Relaxed structures: Hf2PtGe

Biaxial strain was applied to Hf2PtGe in the (001) plane. Positive strain is tensile. Indices refer to the conventional cell of the ordered crystal (P21/m). The atoms and the rest of the lattice relaxed, so that the only stress is the imposed one.

Hf2PtGe (P21/m), +0.5% biaxial strain in the (001) plane, relaxed in r2SCAN:
{"group": "P2_1/m", "cell": {"a": 5.434, "b": 3.863, "c": 7.68, "beta": 109.65}, "sites": [["Ge", "2e", 0.3817, 0.25, 0.7015], ["Hf", "2e", 0.1991, 0.75, 0.4224], ["Hf", "2e", 0.2752, 0.25, 0.0687], ["Pt", "2e", 0.13, 0.75, 0.7993]]}

Hf2PtGe (P21/m), +0.5% biaxial strain in the (001) plane, relaxed in PBEsol:
{"group": "P2_1/m", "cell": {"a": 5.412, "b": 3.863, "c": 7.57, "beta": 110.15}, "sites": [["Ge", "2e", 0.3814, 0.25, 0.7018], ["Hf", "2e", 0.2005, 0.75, 0.4216], ["Hf", "2e", 0.2738, 0.25, 0.07], ["Pt", "2e", 0.1339, 0.75, 0.7995]]}

Hf2PtGe (P21/m), +0.5% biaxial strain in the (001) plane, relaxed in HSE06:
{"group": "P2_1/m", "cell": {"a": 5.433, "b": 3.856, "c": 7.719, "beta": 109.36}, "sites": [["Ge", "2e", 0.3794, 0.25, 0.703], ["Hf", "2e", 0.1998, 0.75, 0.4211], ["Hf", "2e", 0.274, 0.25, 0.0672], ["Pt", "2e", 0.1309, 0.75, 0.7973]]}

Hf2PtGe (P21/m), +1% biaxial strain in the (001) plane, relaxed in r2SCAN:
{"group": "P2_1/m", "cell": {"a": 5.461, "b": 3.882, "c": 7.641, "beta": 109.83}, "sites": [["Ge", "2e", 0.3821, 0.25, 0.702], ["Hf", "2e", 0.1991, 0.75, 0.422], ["Hf", "2e", 0.2747, 0.25, 0.0689], ["Pt", "2e", 0.1301, 0.75, 0.7991]]}

Hf2PtGe (P21/m), +1% biaxial strain in the (001) plane, relaxed in PBEsol:
{"group": "P2_1/m", "cell": {"a": 5.439, "b": 3.883, "c": 7.53, "beta": 110.41}, "sites": [["Ge", "2e", 0.3817, 0.25, 0.7026], ["Hf", "2e", 0.2012, 0.75, 0.4216], ["Hf", "2e", 0.2734, 0.25, 0.0705], ["Pt", "2e", 0.134, 0.75, 0.7992]]}

Hf2PtGe (P21/m), +1% biaxial strain in the (001) plane, relaxed in HSE06:
{"group": "P2_1/m", "cell": {"a": 5.461, "b": 3.875, "c": 7.681, "beta": 109.49}, "sites": [["Ge", "2e", 0.3796, 0.25, 0.7033], ["Hf", "2e", 0.1993, 0.75, 0.4207], ["Hf", "2e", 0.2735, 0.25, 0.0674], ["Pt", "2e", 0.1311, 0.75, 0.7971]]}

Hf2PtGe (P21/m), +1.5% biaxial strain in the (001) plane, relaxed in r2SCAN:
{"group": "P2_1/m", "cell": {"a": 5.488, "b": 3.901, "c": 7.601, "beta": 110.04}, "sites": [["Ge", "2e", 0.3825, 0.25, 0.7026], ["Hf", "2e", 0.1994, 0.75, 0.4218], ["Hf", "2e", 0.2743, 0.25, 0.0692], ["Pt", "2e", 0.1302, 0.75, 0.7988]]}

Hf2PtGe (P21/m), +1.5% biaxial strain in the (001) plane, relaxed in PBEsol:
{"group": "P2_1/m", "cell": {"a": 5.466, "b": 3.902, "c": 7.487, "beta": 110.64}, "sites": [["Ge", "2e", 0.3821, 0.25, 0.7034], ["Hf", "2e", 0.2018, 0.75, 0.4213], ["Hf", "2e", 0.273, 0.25, 0.071], ["Pt", "2e", 0.1342, 0.75, 0.7989]]}

Hf2PtGe (P21/m), +1.5% biaxial strain in the (001) plane, relaxed in HSE06:
{"group": "P2_1/m", "cell": {"a": 5.488, "b": 3.894, "c": 7.644, "beta": 109.68}, "sites": [["Ge", "2e", 0.3797, 0.25, 0.7038], ["Hf", "2e", 0.1994, 0.75, 0.4204], ["Hf", "2e", 0.2731, 0.25, 0.0677], ["Pt", "2e", 0.1313, 0.75, 0.7969]]}

Hf2PtGe (P21/m), +1.5% biaxial strain in the (001) plane, other dimensions held, relaxed in r2SCAN:
{"group": "P2_1/m", "cell": {"a": 5.488, "b": 3.901, "c": 7.729, "beta": 109.72}, "sites": [["Ge", "2e", 0.3817, 0.25, 0.7017], ["Hf", "2e", 0.1971, 0.75, 0.4216], ["Hf", "2e", 0.274, 0.25, 0.0676], ["Pt", "2e", 0.1295, 0.75, 0.7994]]}

Hf2PtGe (P21/m), +1.5% biaxial strain in the (001) plane, other dimensions held, relaxed in PBEsol:
{"group": "P2_1/m", "cell": {"a": 5.466, "b": 3.902, "c": 7.627, "beta": 110.27}, "sites": [["Ge", "2e", 0.381, 0.25, 0.702], ["Hf", "2e", 0.1993, 0.75, 0.4213], ["Hf", "2e", 0.2728, 0.25, 0.0694], ["Pt", "2e", 0.1336, 0.75, 0.7999]]}

Hf2PtGe (P21/m), +1.5% biaxial strain in the (001) plane, other dimensions held, relaxed in HSE06:
{"group": "P2_1/m", "cell": {"a": 5.488, "b": 3.894, "c": 7.763, "beta": 109.43}, "sites": [["Ge", "2e", 0.3794, 0.25, 0.703], ["Hf", "2e", 0.1974, 0.75, 0.4201], ["Hf", "2e", 0.2728, 0.25, 0.0663], ["Pt", "2e", 0.1308, 0.75, 0.7975]]}
